Relaxed structures from a DFT study of the reaction Be (adatom) + Ga (top layer) → Be (top layer) + Ga (adatom) (incorporation of an adatom) on clean GaN(11-20)

They can include metastable forms and reference structures, such as a clean host or a free molecule. Learned potentials proposed many of the starting structures, and made any amorphous part.

A slab (BeGa40H16N40), relaxed in r2SCAN+rVV10 with the first 32 atoms held:
97
Lattice="11.0051 0 0 0 10.3482 0 0 0 22.5" pbc="T T F"
H 3.844 2.071 6
H 9.347 2.071 6
H 1.658 4.658 6
H 7.161 4.658 6
H 3.844 7.245 6
H 9.347 7.245 6
H 1.658 9.832 6
H 7.161 9.832 6
H 1.394 2.281 6.458
H 6.897 2.281 6.458
H 4.109 4.868 6.458
H 9.611 4.868 6.458
H 1.394 7.455 6.458
H 6.897 7.455 6.458
H 4.109 10.042 6.458
H 9.611 10.042 6.458
Ga 0.917 0 7.284
Ga 6.42 0 7.284
N 0.917 1.949 7.284
N 6.42 1.949 7.284
Ga 4.585 2.587 7.284
Ga 10.088 2.587 7.284
N 4.585 4.536 7.284
N 10.088 4.536 7.284
Ga 0.917 5.174 7.284
Ga 6.42 5.174 7.284
N 0.917 7.123 7.284
N 6.42 7.123 7.284
Ga 4.585 7.761 7.284
Ga 10.088 7.761 7.284
N 4.585 9.71 7.284
N 10.088 9.71 7.284
Ga 3.646 0.027 8.87
Ga 9.151 0.027 8.872
N 3.686 1.972 8.892
N 9.195 1.972 8.894
Ga 1.854 2.615 8.872
Ga 7.361 2.611 8.873
N 1.812 4.561 8.896
N 7.32 4.555 8.885
Ga 3.643 5.202 8.865
Ga 9.15 5.198 8.875
N 3.681 7.147 8.886
N 9.189 7.145 8.89
Ga 1.85 7.788 8.871
Ga 7.36 7.789 8.866
N 1.814 9.735 8.894
N 7.321 9.736 8.891
N 4.572 4.561 10.447
N 6.433 7.155 10.437
Ga 4.6 7.795 10.447
Ga 0.903 0.032 10.462
Ga 6.414 0.019 10.466
N 0.941 1.984 10.466
N 6.445 1.972 10.465
Ga 4.61 2.61 10.452
Ga 10.101 2.619 10.465
N 10.063 4.568 10.473
Ga 0.897 5.203 10.466
Ga 6.417 5.203 10.459
N 0.923 7.155 10.456
Ga 10.088 7.786 10.464
N 4.569 9.747 10.458
N 10.07 9.74 10.461
N 3.648 7.153 12.042
Ga 3.662 0.021 12.107
Ga 9.146 0.012 12.102
N 3.691 1.983 12.087
N 9.17 1.962 12.071
Ga 1.862 2.612 12.107
Ga 7.363 2.644 12.105
N 1.861 4.559 12.082
N 7.281 4.575 12.084
Ga 3.676 5.22 12.055
Ga 9.102 5.189 12.122
N 9.163 7.137 12.078
Ga 7.326 7.726 12.118
Ga 1.842 7.791 12.091
N 1.839 9.739 12.073
N 7.335 9.69 12.079
Be 6.263 5.308 13.163
Ga 0.738 0.149 13.447
Ga 6.253 0.139 13.436
Ga 4.828 2.74 13.422
Ga 10.27 2.727 13.443
Ga 0.72 5.323 13.425
Ga 4.78 7.885 13.419
Ga 10.263 7.906 13.444
N 6.327 6.877 13.517
N 10.071 4.535 13.642
N 4.755 4.591 13.577
N 0.93 7.13 13.644
N 4.597 9.692 13.638
N 6.464 1.943 13.66
N 0.94 1.96 13.656
N 10.076 9.718 13.651
Ga 4.559 5.704 15.169

A slab (BeGa40H16N40), relaxed in r2SCAN+rVV10 with the first 32 atoms held:
97
Lattice="11.0051 0 0 0 10.3482 0 0 0 22.5" pbc="T T F"
H 3.844 2.071 6
H 9.347 2.071 6
H 1.658 4.658 6
H 7.161 4.658 6
H 3.844 7.245 6
H 9.347 7.245 6
H 1.658 9.832 6
H 7.161 9.832 6
H 1.394 2.281 6.458
H 6.897 2.281 6.458
H 4.109 4.868 6.458
H 9.611 4.868 6.458
H 1.394 7.455 6.458
H 6.897 7.455 6.458
H 4.109 10.042 6.458
H 9.611 10.042 6.458
Ga 0.917 0 7.284
Ga 6.42 0 7.284
N 0.917 1.949 7.284
N 6.42 1.949 7.284
Ga 4.585 2.587 7.284
Ga 10.088 2.587 7.284
N 4.585 4.536 7.284
N 10.088 4.536 7.284
Ga 0.917 5.174 7.284
Ga 6.42 5.174 7.284
N 0.917 7.123 7.284
N 6.42 7.123 7.284
Ga 4.585 7.761 7.284
Ga 10.088 7.761 7.284
N 4.585 9.71 7.284
N 10.088 9.71 7.284
Ga 3.644 0.023 8.871
Ga 9.154 0.029 8.87
N 3.687 1.968 8.893
N 9.196 1.976 8.903
Ga 1.857 2.617 8.872
Ga 7.363 2.62 8.865
N 1.812 4.56 8.893
N 7.317 4.559 8.897
Ga 3.645 5.203 8.868
Ga 9.15 5.199 8.878
N 3.682 7.148 8.883
N 9.191 7.146 8.888
Ga 1.854 7.785 8.871
Ga 7.36 7.784 8.863
N 1.814 9.734 8.892
N 7.324 9.735 8.885
Ga 6.402 0.011 10.445
N 4.566 4.563 10.437
N 6.434 7.155 10.427
Ga 0.909 0.032 10.461
N 0.952 1.984 10.474
N 6.431 1.968 10.464
Ga 4.592 2.623 10.456
Ga 10.12 2.628 10.47
N 10.069 4.571 10.473
Ga 0.91 5.201 10.472
Ga 6.405 5.206 10.484
N 0.932 7.153 10.456
Ga 4.597 7.781 10.454
Ga 10.1 7.785 10.457
N 4.564 9.739 10.46
N 10.075 9.744 10.457
Ga 7.371 2.676 12.012
N 3.651 7.146 12.047
Ga 9.153 0.018 12.086
N 3.715 1.951 12.103
N 9.168 1.973 12.086
Ga 1.878 2.611 12.12
N 1.862 4.555 12.082
N 7.288 4.585 12.118
Ga 3.7 5.205 12.112
Ga 9.111 5.202 12.122
N 9.176 7.147 12.06
Ga 7.334 7.723 12.103
Ga 1.849 7.783 12.097
N 1.827 9.732 12.076
N 7.342 9.707 12.052
Ga 3.653 10.343 12.115
Be 6.224 5.346 13.26
Ga 6.22 0.048 13.398
Ga 0.728 0.144 13.448
Ga 4.795 2.823 13.418
Ga 0.747 5.335 13.432
Ga 4.81 7.803 13.433
Ga 10.253 7.91 13.44
Ga 10.282 2.738 13.49
N 4.779 4.61 13.547
N 6.405 6.93 13.526
N 10.088 4.555 13.64
N 0.922 7.146 13.649
N 6.475 1.909 13.694
N 0.943 1.951 13.657
N 4.576 9.645 13.653
N 10.053 9.729 13.658
Ga 7.858 2.302 14.999

A slab (BeGa40H16N40), relaxed in r2SCAN+rVV10 with the first 32 atoms held:
97
Lattice="11.0051 0 0 0 10.3482 0 0 0 22.5" pbc="T T F"
H 3.844 2.071 6
H 9.347 2.071 6
H 1.658 4.658 6
H 7.161 4.658 6
H 3.844 7.245 6
H 9.347 7.245 6
H 1.658 9.832 6
H 7.161 9.832 6
H 1.394 2.281 6.458
H 6.897 2.281 6.458
H 4.109 4.868 6.458
H 9.611 4.868 6.458
H 1.394 7.455 6.458
H 6.897 7.455 6.458
H 4.109 10.042 6.458
H 9.611 10.042 6.458
Ga 0.917 0 7.284
Ga 6.42 0 7.284
N 0.917 1.949 7.284
N 6.42 1.949 7.284
Ga 4.585 2.587 7.284
Ga 10.088 2.587 7.284
N 4.585 4.536 7.284
N 10.088 4.536 7.284
Ga 0.917 5.174 7.284
Ga 6.42 5.174 7.284
N 0.917 7.123 7.284
N 6.42 7.123 7.284
Ga 4.585 7.761 7.284
Ga 10.088 7.761 7.284
N 4.585 9.71 7.284
N 10.088 9.71 7.284
Ga 3.652 0.026 8.876
Ga 9.147 0.027 8.867
N 3.688 1.97 8.894
N 9.189 1.973 8.889
Ga 1.863 2.612 8.87
Ga 7.351 2.616 8.876
N 1.81 4.559 8.892
N 7.313 4.56 8.9
Ga 3.647 5.202 8.867
Ga 9.139 5.2 8.864
N 3.684 7.148 8.887
N 9.19 7.145 8.89
Ga 1.86 7.789 8.87
Ga 7.353 7.787 8.869
N 1.816 9.735 8.893
N 7.32 9.735 8.891
Ga 10.111 2.611 10.443
N 4.549 4.558 10.439
N 6.431 7.15 10.434
Ga 10.107 7.798 10.447
Ga 0.914 0.03 10.463
Ga 6.407 0.021 10.467
N 0.945 1.982 10.468
N 6.437 1.975 10.462
Ga 4.596 2.611 10.473
N 10.075 4.564 10.466
Ga 0.913 5.211 10.457
Ga 6.386 5.197 10.486
N 0.937 7.16 10.464
Ga 4.595 7.787 10.463
N 4.566 9.74 10.463
N 10.076 9.748 10.456
N 9.159 1.979 12.049
Ga 9.075 5.208 12.016
Ga 3.681 0.003 12.135
Ga 9.135 0.022 12.084
N 3.699 1.96 12.109
Ga 1.888 2.603 12.105
Ga 7.33 2.644 12.105
N 1.822 4.55 12.083
N 7.282 4.582 12.119
Ga 3.688 5.2 12.116
N 3.66 7.143 12.062
N 9.18 7.141 12.055
Ga 7.329 7.74 12.103
Ga 1.866 7.788 12.107
N 1.841 9.736 12.085
N 7.338 9.704 12.07
Be 6.188 5.332 13.249
Ga 6.239 0.131 13.449
Ga 0.745 0.159 13.44
Ga 10.258 2.686 13.403
Ga 0.738 5.329 13.417
Ga 10.258 7.942 13.411
Ga 4.84 2.816 13.451
N 4.745 4.618 13.544
N 6.436 6.906 13.536
Ga 4.838 7.805 13.453
N 4.608 9.632 13.65
N 10.074 9.746 13.641
N 6.465 1.934 13.662
N 0.928 1.98 13.659
N 10.015 4.544 13.688
N 0.898 7.128 13.652
Ga 8.68 5.109 15.108

A slab (BeGa40H16N40), relaxed in r2SCAN+rVV10 with the first 32 atoms held:
97
Lattice="11.0051 0 0 0 10.3482 0 0 0 22.5" pbc="T T F"
H 3.844 2.071 6
H 9.347 2.071 6
H 1.658 4.658 6
H 7.161 4.658 6
H 3.844 7.245 6
H 9.347 7.245 6
H 1.658 9.832 6
H 7.161 9.832 6
H 1.394 2.281 6.458
H 6.897 2.281 6.458
H 4.109 4.868 6.458
H 9.611 4.868 6.458
H 1.394 7.455 6.458
H 6.897 7.455 6.458
H 4.109 10.042 6.458
H 9.611 10.042 6.458
Ga 0.917 0 7.284
Ga 6.42 0 7.284
N 0.917 1.949 7.284
N 6.42 1.949 7.284
Ga 4.585 2.587 7.284
Ga 10.088 2.587 7.284
N 4.585 4.536 7.284
N 10.088 4.536 7.284
Ga 0.917 5.174 7.284
Ga 6.42 5.174 7.284
N 0.917 7.123 7.284
N 6.42 7.123 7.284
Ga 4.585 7.761 7.284
Ga 10.088 7.761 7.284
N 4.585 9.71 7.284
N 10.088 9.71 7.284
Ga 3.642 0.03 8.862
Ga 9.15 0.03 8.871
N 3.686 1.969 8.897
N 9.192 1.973 8.895
Ga 1.853 2.616 8.874
Ga 7.359 2.619 8.876
N 1.81 4.56 8.892
N 7.317 4.56 8.893
Ga 3.644 5.199 8.862
Ga 9.147 5.196 8.878
N 3.68 7.148 8.88
N 9.192 7.145 8.888
Ga 1.852 7.787 8.868
Ga 7.363 7.782 8.864
N 1.811 9.736 8.903
N 7.321 9.733 8.89
N 4.569 4.562 10.424
N 6.442 7.148 10.434
Ga 4.614 7.774 10.433
Ga 0.885 0.039 10.468
Ga 6.425 0.035 10.457
N 0.934 1.984 10.467
N 6.445 1.979 10.472
Ga 4.609 2.623 10.46
Ga 10.092 2.623 10.471
N 10.06 4.569 10.474
Ga 0.896 5.198 10.464
Ga 6.416 5.189 10.491
N 0.928 7.155 10.451
Ga 10.094 7.786 10.459
N 4.583 9.735 10.455
N 10.058 9.743 10.47
Ga 3.644 0.035 12.014
N 3.65 7.149 12.019
Ga 9.138 0.021 12.116
N 3.692 1.967 12.1
N 9.16 1.969 12.086
Ga 1.864 2.616 12.104
Ga 7.347 2.656 12.13
N 1.853 4.56 12.066
N 7.283 4.585 12.124
Ga 3.69 5.191 12.081
Ga 9.102 5.193 12.133
N 9.189 7.14 12.067
Ga 7.352 7.723 12.104
Ga 1.844 7.781 12.076
N 1.835 9.737 12.086
N 7.312 9.692 12.082
Be 6.236 5.331 13.27
Ga 6.244 0.127 13.429
Ga 10.268 2.75 13.444
Ga 4.823 2.853 13.435
Ga 0.752 5.328 13.432
Ga 4.827 7.696 13.392
Ga 10.272 7.902 13.443
Ga 0.73 0.147 13.506
N 4.752 4.653 13.532
N 6.445 6.929 13.549
N 0.932 1.968 13.648
N 6.407 1.914 13.657
N 10.092 4.557 13.65
N 0.954 7.147 13.654
N 4.549 9.608 13.685
N 10.066 9.712 13.657
Ga 3.104 9.887 14.946

A slab (BeGa40H16N40), relaxed in r2SCAN+rVV10 with the first 32 atoms held:
97
Lattice="11.0051 0 0 0 10.3482 0 0 0 22.5" pbc="T T F"
H 3.844 2.071 6
H 9.347 2.071 6
H 1.658 4.658 6
H 7.161 4.658 6
H 3.844 7.245 6
H 9.347 7.245 6
H 1.658 9.832 6
H 7.161 9.832 6
H 1.394 2.281 6.458
H 6.897 2.281 6.458
H 4.109 4.868 6.458
H 9.611 4.868 6.458
H 1.394 7.455 6.458
H 6.897 7.455 6.458
H 4.109 10.042 6.458
H 9.611 10.042 6.458
Ga 0.917 0 7.284
Ga 6.42 0 7.284
N 0.917 1.949 7.284
N 6.42 1.949 7.284
Ga 4.585 2.587 7.284
Ga 10.088 2.587 7.284
N 4.585 4.536 7.284
N 10.088 4.536 7.284
Ga 0.917 5.174 7.284
Ga 6.42 5.174 7.284
N 0.917 7.123 7.284
N 6.42 7.123 7.284
Ga 4.585 7.761 7.284
Ga 10.088 7.761 7.284
N 4.585 9.71 7.284
N 10.088 9.71 7.284
Ga 3.654 0.028 8.875
Ga 9.146 0.03 8.87
N 3.688 1.971 8.895
N 9.192 1.973 8.894
Ga 1.861 2.613 8.868
Ga 7.354 2.616 8.878
N 1.814 4.56 8.886
N 7.315 4.559 8.893
Ga 3.652 5.201 8.867
Ga 9.14 5.194 8.874
N 3.687 7.15 8.893
N 9.191 7.144 8.888
Ga 1.863 7.79 8.859
Ga 7.357 7.787 8.866
N 1.816 9.733 8.895
N 7.321 9.735 8.892
N 4.569 4.56 10.429
Ga 0.892 5.189 10.441
N 6.45 7.151 10.438
Ga 10.088 7.795 10.448
Ga 0.9 0.042 10.452
Ga 6.418 0.025 10.472
N 0.938 1.987 10.462
N 6.445 1.975 10.467
Ga 4.607 2.613 10.47
Ga 10.095 2.618 10.464
N 10.058 4.568 10.476
Ga 6.412 5.194 10.491
N 0.921 7.148 10.454
Ga 4.622 7.791 10.458
N 4.574 9.742 10.461
N 10.07 9.745 10.467
N 1.863 4.561 12.044
Ga 1.883 7.803 11.998
Ga 3.682 0.018 12.119
Ga 9.134 0.022 12.106
N 3.697 1.971 12.1
N 9.161 1.967 12.077
Ga 1.885 2.607 12.093
Ga 7.335 2.65 12.125
N 7.269 4.582 12.123
Ga 3.716 5.198 12.092
Ga 9.075 5.184 12.12
N 3.66 7.147 12.054
N 9.205 7.13 12.072
Ga 7.339 7.734 12.121
N 1.839 9.733 12.073
N 7.338 9.699 12.085
Be 6.211 5.334 13.284
Ga 6.225 0.133 13.45
Ga 0.741 0.182 13.421
Ga 10.25 2.736 13.437
Ga 0.73 5.241 13.372
Ga 10.247 7.91 13.428
Ga 4.827 2.83 13.457
N 6.426 6.918 13.537
Ga 4.847 7.81 13.465
N 0.928 1.984 13.643
N 4.73 4.639 13.562
N 4.584 9.641 13.643
N 6.437 1.93 13.656
N 10.068 4.555 13.656
N 0.972 7.109 13.687
N 10.105 9.71 13.655
Ga 2.378 7.403 15.04
